Relaxed crystal structures

Li5CrF7 (P1), relaxed in r2SCAN+U:
{"group": "P1", "cell": {"a": 4.951, "b": 5.026, "c": 5.297, "alpha": 94.62, "beta": 102.88, "gamma": 100.79}, "sites": [["Cr", "1a", 0, 0, 0], ["Li", "1a", 0.5762, 0.3386, 0.1597], ["Li", "1a", 0.149, 0.5984, 0.3407], ["Li", "1a", 0.292, 0.1677, 0.5861], ["Li", "1a", 0.8565, 0.4521, 0.7008], ["Li", "1a", 0.6903, 0.8829, 0.4532], ["F", "1a", 0.499, 0.5051, 0.4672], ["F", "1a", 0.352, 0.9609, 0.2506], ["F", "1a", 0.6559, 0.0955, 0.7774], ["F", "1a", 0.2162, 0.3365, 0.9148], ["F", "1a", 0.8198, 0.6345, 0.0608], ["F", "1a", 0.9219, 0.2445, 0.3806], ["F", "1a", 0.0429, 0.7961, 0.6075]]}

Li9Cr2F15 (C2/m), relaxed in r2SCAN+U:
{"group": "C2/m", "cell": {"a": 4.957, "b": 8.54, "c": 11.663, "beta": 98.39}, "sites": [["Li", "2a", 0, 0, 0], ["Li", "4g", 0, 0.3208, 0], ["Li", "4i", 0.8101, 0, 0.3994], ["Li", "8j", 0.7946, 0.3289, 0.4001], ["Cr", "4i", 0.3998, 0, 0.2003], ["F", "4i", 0.6695, 0, 0.1], ["F", "8j", 0.213, 0.1524, 0.0946], ["F", "4i", 0.1287, 0, 0.3035], ["F", "8j", 0.5851, 0.153, 0.3041], ["F", "2d", 0, 0.5, 0.5], ["F", "4h", 0, 0.1665, 0.5]]}

Li9Cr2F15 (Cm), relaxed in r2SCAN+U:
{"group": "Cm", "cell": {"a": 4.967, "b": 8.536, "c": 11.67, "beta": 98.57}, "sites": [["Li", "2a", -0.023, 0, 0.007], ["Li", "4b", -0.0122, 0.3211, -0.0051], ["Li", "2a", 0.8084, 0, 0.3974], ["Li", "2a", 0.1889, 0, 0.5986], ["Li", "4b", 0.7935, 0.329, 0.3981], ["Li", "4b", 0.2052, 0.3289, 0.5977], ["Cr", "2a", 0.397, 0, 0.1982], ["Cr", "2a", 0.6001, 0, 0.7973], ["F", "2a", 0.665, 0, 0.0975], ["F", "2a", 0.3298, 0, 0.8962], ["F", "4b", 0.2082, 0.1522, 0.0928], ["F", "4b", 0.7834, 0.1524, 0.9042], ["F", "2a", 0.127, 0, 0.301], ["F", "2a", 0.871, 0, 0.6944], ["F", "4b", 0.5831, 0.153, 0.3018], ["F", "4b", 0.4152, 0.1532, 0.6933], ["F", "2a", 0.4992, 0, 0.4976], ["F", "4b", -0.0009, 0.1664, 0.4977]]}

Li9Cr2F15 (Cm), relaxed in PBE0:
{"group": "Cm", "cell": {"a": 5.052, "b": 8.595, "c": 11.737, "beta": 99.48}, "sites": [["Li", "2a", -0.023, 0, 0.007], ["Li", "4b", -0.0036, 0.323, -0.0202], ["Li", "2a", 0.8281, 0, 0.3878], ["Li", "2a", 0.2185, 0, 0.5866], ["Li", "4b", 0.8179, 0.3296, 0.3866], ["Li", "4b", 0.2319, 0.3296, 0.5872], ["Cr", "2a", 0.4181, 0, 0.1872], ["Cr", "2a", 0.6281, 0, 0.7861], ["F", "2a", 0.6779, 0, 0.0879], ["F", "2a", 0.3611, 0, 0.8805], ["F", "4b", 0.2298, 0.1494, 0.0814], ["F", "4b", 0.8027, 0.1505, 0.8952], ["F", "2a", 0.1559, 0, 0.2886], ["F", "2a", 0.8926, 0, 0.6848], ["F", "4b", 0.6031, 0.1511, 0.2911], ["F", "4b", 0.4464, 0.1515, 0.6815], ["F", "2a", 0.5248, 0, 0.4863], ["F", "4b", 0.0245, 0.1658, 0.4865]]}

Li3CrF6 (Pna21), relaxed in PBE0:
{"group": "Pna2_1", "cell": {"a": 9.586, "b": 8.42, "c": 4.987}, "sites": [["Li", "4a", 0.3737, 0.3546, 0.511], ["Li", "4a", 0.101, 0.4504, 0.5036], ["Li", "4a", 0.3512, 0.5484, 0.0056], ["Cr", "4a", 0.1286, 0.2385, 0.0045], ["F", "4a", 0.2274, 0.0595, 0.1488], ["F", "4a", 0.0228, 0.2438, 0.3278], ["F", "4a", 0.2387, 0.2314, 0.6878], ["F", "4a", 0.0257, 0.4077, 0.8516], ["F", "4a", 0.249, 0.3858, 0.1836], ["F", "4a", 0.0101, 0.0864, 0.8284]]}

Li9Cr2F15 (P-3), relaxed in r2SCAN+U:
{"group": "P-3", "cell": {"a": 4.965, "c": 11.473}, "sites": [["Li", "1a", 0, 0, 0], ["Li", "2d", "1/3", "2/3", 0.9548], ["Li", "6g", 0.3361, 0.0181, 0.399], ["Cr", "2d", "1/3", "2/3", 0.1989], ["F", "6g", 0.322, 0.9633, 0.0961], ["F", "6g", 0.3343, 0.3637, 0.3036], ["F", "1b", 0, 0, 0.5], ["F", "2d", "1/3", "2/3", 0.5062]]}

LiZnCrF6 (P42nm), relaxed in r2SCAN+U:
{"group": "P4_2nm", "cell": {"a": 4.632, "c": 9.083}, "sites": [["Li", "2a", 0, 0, 0], ["Zn", "2a", 0, 0, 0.3299], ["Cr", "2a", 0, 0, 0.666], ["F", "4c", 0.3067, 0.3067, 0.0071], ["F", "4c", 0.3069, 0.3069, 0.3246], ["F", "4c", 0.2927, 0.2927, 0.6653]]}

Li9Cr2F15 (P-1), relaxed in r2SCAN+U:
{"group": "P-1", "cell": {"a": 4.936, "b": 4.954, "c": 11.672, "alpha": 85.56, "beta": 98.28, "gamma": 120.14}, "sites": [["Li", "1a", 0, 0, 0], ["Li", "2i", 0.319, 0.6669, 0.9565], ["Li", "2i", 0.4748, 0.6746, 0.4228], ["Li", "2i", 0.1217, -0.0073, 0.3847], ["Li", "2i", 0.8022, 0.3322, 0.3877], ["Cr", "2i", 0.3995, 0.6647, 0.1984], ["F", "2i", 0.3531, 0.962, 0.0954], ["F", "2i", 0.0679, 0.3562, 0.096], ["F", "2i", 0.6745, 0.6769, 0.0959], ["F", "2i", 0.4384, 0.3644, 0.3044], ["F", "2i", 0.7362, 0.972, 0.3021], ["F", "2i", 0.1284, 0.6624, 0.3023], ["F", "1f", 0.5, 0, 0.5], ["F", "2i", 0.1592, 0.3295, 0.5001]]}

Li9Cr2F15 (P-1), relaxed in r2SCAN+U:
{"group": "P-1", "cell": {"a": 4.963, "b": 4.962, "c": 22.966, "alpha": 92.07, "beta": 85.86, "gamma": 120.01}, "sites": [["Li", "1a", 0, 0, 0], ["Li", "2i", 0.341, 0.6667, 0.9768], ["Li", "2i", 0.5999, 0.3332, 0.2004], ["Li", "2i", 0.2594, 0.6665, 0.222], ["Li", "2i", 0.9412, -0.0001, 0.1762], ["Li", "2i", 0.8668, 0.3471, 0.3997], ["Li", "2i", 0.5201, 0.6525, 0.3997], ["Li", "2i", 0.2166, 1.0004, 0.3992], ["Li", "1f", 0.5, 0, 0.5], ["Li", "2i", 0.1624, 0.3256, 0.5], ["Cr", "2i", 0.3001, 0.6666, 0.0998], ["Cr", "2i", 0.9003, -0.0001, 0.2992], ["F", "2i", 0.3024, 0.9624, 0.0482], ["F", "2i", 0.0215, 0.356, 0.0482], ["F", "2i", 0.6279, 0.6815, 0.0482], ["F", "2i", 0.2981, 0.371, 0.1514], ["F", "2i", 0.5783, 0.9774, 0.1514], ["F", "2i", 0.9721, 0.6513, 0.1514], ["F", "2i", 0.9062, 0.2967, 0.2477], ["F", "2i", 0.6207, 0.6918, 0.2477], ["F", "2i", 0.2255, 0.0111, 0.2477], ["F", "2i", 0.8867, 0.6978, 0.3515], ["F", "2i", 0.1852, 0.3055, 0.3515], ["F", "2i", 0.5769, 0.9963, 0.3515], ["F", "2i", 0.8465, -0.0003, 0.4521], ["F", "2i", 0.1836, 0.6652, 0.449], ["F", "2i", 0.5182, 0.3346, 0.4487]]}
